Relaxed structures from a DFT study of a single Ir adatom at a B step (with a triangular microfacet), with W in every second site of its edge, of Ir(111)

They can include metastable forms and reference structures, such as a clean host or a free molecule. Learned potentials proposed many of the starting structures, and made any amorphous part.

A clean slab (Ir94W2), relaxed in r2SCAN+rVV10 with the first 48 atoms held:
96
Lattice="10.8442 0 0 0 12.7159 0 0 0 24.9" pbc="T T F"
Ir 0 4.624 2
Ir 2.711 4.624 2
Ir 5.422 4.624 2
Ir 8.133 4.624 2
Ir 1.356 6.936 2.409
Ir 4.067 6.936 2.409
Ir 6.778 6.936 2.409
Ir 9.489 6.936 2.409
Ir 0 9.248 2.817
Ir 2.711 9.248 2.817
Ir 5.422 9.248 2.817
Ir 8.133 9.248 2.817
Ir 1.356 11.56 3.226
Ir 4.067 11.56 3.226
Ir 6.778 11.56 3.226
Ir 9.489 11.56 3.226
Ir 0 1.156 3.635
Ir 2.711 1.156 3.635
Ir 5.422 1.156 3.635
Ir 8.133 1.156 3.635
Ir 1.356 3.468 4.043
Ir 4.067 3.468 4.043
Ir 6.778 3.468 4.043
Ir 9.489 3.468 4.043
Ir 0 5.78 4.452
Ir 2.711 5.78 4.452
Ir 5.422 5.78 4.452
Ir 8.133 5.78 4.452
Ir 1.356 8.092 4.861
Ir 4.067 8.092 4.861
Ir 6.778 8.092 4.861
Ir 9.489 8.092 4.861
Ir 0 10.404 5.27
Ir 2.711 10.404 5.27
Ir 5.422 10.404 5.27
Ir 8.133 10.404 5.27
Ir 1.356 0 5.678
Ir 4.067 0 5.678
Ir 6.778 0 5.678
Ir 9.489 0 5.678
Ir 0 2.312 6.087
Ir 2.711 2.312 6.087
Ir 5.422 2.312 6.087
Ir 8.133 2.312 6.087
Ir 1.356 4.624 6.496
Ir 4.067 4.624 6.496
Ir 6.778 4.624 6.496
Ir 9.489 4.624 6.496
Ir 0.001 6.928 6.877
Ir 2.71 6.928 6.877
Ir 5.423 6.928 6.877
Ir 8.132 6.928 6.877
Ir 1.356 9.248 7.271
Ir 4.067 9.231 7.31
Ir 6.778 9.248 7.271
Ir 9.489 9.231 7.31
Ir -0.001 11.555 7.683
Ir 2.712 11.555 7.683
Ir 5.421 11.555 7.683
Ir 8.134 11.555 7.683
Ir 1.356 1.149 8.111
Ir 4.067 1.148 8.113
Ir 6.778 1.149 8.111
Ir 9.489 1.148 8.113
Ir -0.001 3.447 8.501
Ir 2.712 3.447 8.501
Ir 5.422 3.447 8.501
Ir 8.134 3.447 8.501
Ir 1.356 5.784 8.918
Ir 6.778 5.784 8.918
Ir 4.067 5.8 8.961
Ir 9.489 5.8 8.961
Ir 2.712 8.148 9.476
Ir 5.421 8.148 9.476
Ir 8.134 8.148 9.476
Ir 10.843 8.148 9.476
Ir 1.356 10.438 9.703
Ir 4.067 10.446 9.709
Ir 6.778 10.438 9.703
Ir 9.489 10.446 9.709
Ir 0.003 0.006 10.109
Ir 2.708 0.006 10.109
Ir 5.425 0.006 10.109
Ir 8.13 0.006 10.109
Ir 1.356 2.265 10.514
Ir 4.067 2.324 10.51
Ir 6.778 2.265 10.514
Ir 9.489 2.324 10.51
Ir 0.015 4.601 10.925
Ir 2.696 4.601 10.925
Ir 5.437 4.601 10.925
Ir 8.119 4.601 10.925
W 4.067 6.804 11.244
W 9.489 6.804 11.244
Ir 1.356 6.816 11.296
Ir 6.778 6.816 11.296

A clean slab (Ir94W2), relaxed in PBEsol with the first 48 atoms held:
96
Lattice="10.834 0 0 0 12.704 0 0 0 24.8766" pbc="T T F"
Ir 0 4.62 1.998
Ir 2.708 4.62 1.998
Ir 5.417 4.62 1.998
Ir 8.125 4.62 1.998
Ir 1.354 6.929 2.406
Ir 4.063 6.929 2.406
Ir 6.771 6.929 2.406
Ir 9.48 6.929 2.406
Ir 0 9.239 2.815
Ir 2.708 9.239 2.815
Ir 5.417 9.239 2.815
Ir 8.125 9.239 2.815
Ir 1.354 11.549 3.223
Ir 4.063 11.549 3.223
Ir 6.771 11.549 3.223
Ir 9.48 11.549 3.223
Ir 0 1.155 3.631
Ir 2.708 1.155 3.631
Ir 5.417 1.155 3.631
Ir 8.125 1.155 3.631
Ir 1.354 3.465 4.04
Ir 4.063 3.465 4.04
Ir 6.771 3.465 4.04
Ir 9.48 3.465 4.04
Ir 0 5.775 4.448
Ir 2.708 5.775 4.448
Ir 5.417 5.775 4.448
Ir 8.125 5.775 4.448
Ir 1.354 8.084 4.856
Ir 4.063 8.084 4.856
Ir 6.771 8.084 4.856
Ir 9.48 8.084 4.856
Ir 0 10.394 5.265
Ir 2.708 10.394 5.265
Ir 5.417 10.394 5.265
Ir 8.125 10.394 5.265
Ir 1.354 0 5.673
Ir 4.063 0 5.673
Ir 6.771 0 5.673
Ir 9.48 0 5.673
Ir 0 2.31 6.081
Ir 2.708 2.31 6.081
Ir 5.417 2.31 6.081
Ir 8.125 2.31 6.081
Ir 1.354 4.62 6.49
Ir 4.063 4.62 6.49
Ir 6.771 4.62 6.49
Ir 9.48 4.62 6.49
Ir 0.001 6.923 6.872
Ir 2.708 6.923 6.872
Ir 5.418 6.923 6.872
Ir 8.125 6.923 6.872
Ir 1.354 9.24 7.266
Ir 4.063 9.223 7.303
Ir 6.771 9.24 7.266
Ir 9.48 9.223 7.303
Ir -0.001 11.545 7.677
Ir 2.709 11.545 7.677
Ir 5.416 11.545 7.677
Ir 8.126 11.545 7.677
Ir 1.354 1.149 8.101
Ir 4.063 1.147 8.103
Ir 6.771 1.149 8.101
Ir 9.48 1.147 8.103
Ir -0.001 3.444 8.492
Ir 2.709 3.444 8.492
Ir 5.416 3.444 8.492
Ir 8.126 3.444 8.492
Ir 1.354 5.776 8.909
Ir 6.771 5.776 8.909
Ir 4.063 5.794 8.95
Ir 9.48 5.794 8.95
Ir 2.71 8.137 9.461
Ir 5.416 8.137 9.461
Ir 8.127 8.137 9.461
Ir 10.833 8.137 9.461
Ir 1.354 10.428 9.691
Ir 4.063 10.437 9.698
Ir 6.771 10.428 9.691
Ir 9.48 10.437 9.698
Ir 0.003 0.006 10.097
Ir 2.706 0.006 10.097
Ir 5.42 0.006 10.097
Ir 8.123 0.006 10.097
Ir 1.354 2.264 10.502
Ir 4.063 2.318 10.498
Ir 6.771 2.264 10.502
Ir 9.48 2.318 10.498
Ir 0.011 4.593 10.911
Ir 2.697 4.593 10.911
Ir 5.428 4.593 10.911
Ir 8.114 4.593 10.911
W 4.063 6.797 11.24
W 9.48 6.797 11.24
Ir 1.354 6.805 11.281
Ir 6.771 6.805 11.281

A clean slab (Ir94W2), relaxed in RPBE with the first 48 atoms held:
96
Lattice="10.9924 0 0 0 12.8898 0 0 0 25.2404" pbc="T T F"
Ir 0 4.687 2.027
Ir 2.748 4.687 2.027
Ir 5.496 4.687 2.027
Ir 8.244 4.687 2.027
Ir 1.374 7.031 2.442
Ir 4.122 7.031 2.442
Ir 6.87 7.031 2.442
Ir 9.618 7.031 2.442
Ir 0 9.374 2.856
Ir 2.748 9.374 2.856
Ir 5.496 9.374 2.856
Ir 8.244 9.374 2.856
Ir 1.374 11.718 3.27
Ir 4.122 11.718 3.27
Ir 6.87 11.718 3.27
Ir 9.618 11.718 3.27
Ir 0 1.172 3.685
Ir 2.748 1.172 3.685
Ir 5.496 1.172 3.685
Ir 8.244 1.172 3.685
Ir 1.374 3.515 4.099
Ir 4.122 3.515 4.099
Ir 6.87 3.515 4.099
Ir 9.618 3.515 4.099
Ir 0 5.859 4.513
Ir 2.748 5.859 4.513
Ir 5.496 5.859 4.513
Ir 8.244 5.859 4.513
Ir 1.374 8.203 4.927
Ir 4.122 8.203 4.927
Ir 6.87 8.203 4.927
Ir 9.618 8.203 4.927
Ir 0 10.546 5.342
Ir 2.748 10.546 5.342
Ir 5.496 10.546 5.342
Ir 8.244 10.546 5.342
Ir 1.374 0 5.756
Ir 4.122 0 5.756
Ir 6.87 0 5.756
Ir 9.618 0 5.756
Ir 0 2.344 6.17
Ir 2.748 2.344 6.17
Ir 5.496 2.344 6.17
Ir 8.244 2.344 6.17
Ir 1.374 4.687 6.585
Ir 4.122 4.687 6.585
Ir 6.87 4.687 6.585
Ir 9.618 4.687 6.585
Ir 0.001 7.022 6.968
Ir 2.748 7.022 6.968
Ir 5.497 7.022 6.968
Ir 8.244 7.022 6.968
Ir 1.374 9.374 7.369
Ir 4.122 9.356 7.408
Ir 6.87 9.374 7.369
Ir 9.618 9.356 7.408
Ir -0.001 11.714 7.784
Ir 2.749 11.714 7.784
Ir 5.495 11.714 7.784
Ir 8.245 11.714 7.784
Ir 1.374 1.166 8.217
Ir 4.122 1.165 8.22
Ir 6.87 1.166 8.217
Ir 9.618 1.165 8.22
Ir -0.001 3.494 8.613
Ir 2.749 3.494 8.613
Ir 5.496 3.494 8.613
Ir 8.245 3.494 8.613
Ir 1.374 5.864 9.037
Ir 6.87 5.864 9.037
Ir 4.122 5.883 9.08
Ir 9.618 5.883 9.08
Ir 2.751 8.263 9.617
Ir 5.493 8.263 9.617
Ir 8.247 8.263 9.617
Ir 10.99 8.263 9.617
Ir 1.374 10.584 9.83
Ir 4.122 10.593 9.836
Ir 6.87 10.584 9.83
Ir 9.618 10.593 9.836
Ir 0.004 0.006 10.243
Ir 2.745 0.006 10.243
Ir 5.5 0.006 10.243
Ir 8.241 0.006 10.243
Ir 4.122 2.355 10.65
Ir 9.618 2.355 10.65
Ir 1.374 2.295 10.654
Ir 6.87 2.295 10.654
Ir 0.012 4.662 11.072
Ir 2.736 4.662 11.072
Ir 5.508 4.662 11.072
Ir 8.232 4.662 11.072
W 4.122 6.888 11.391
W 9.618 6.888 11.391
Ir 1.374 6.901 11.453
Ir 6.87 6.901 11.453
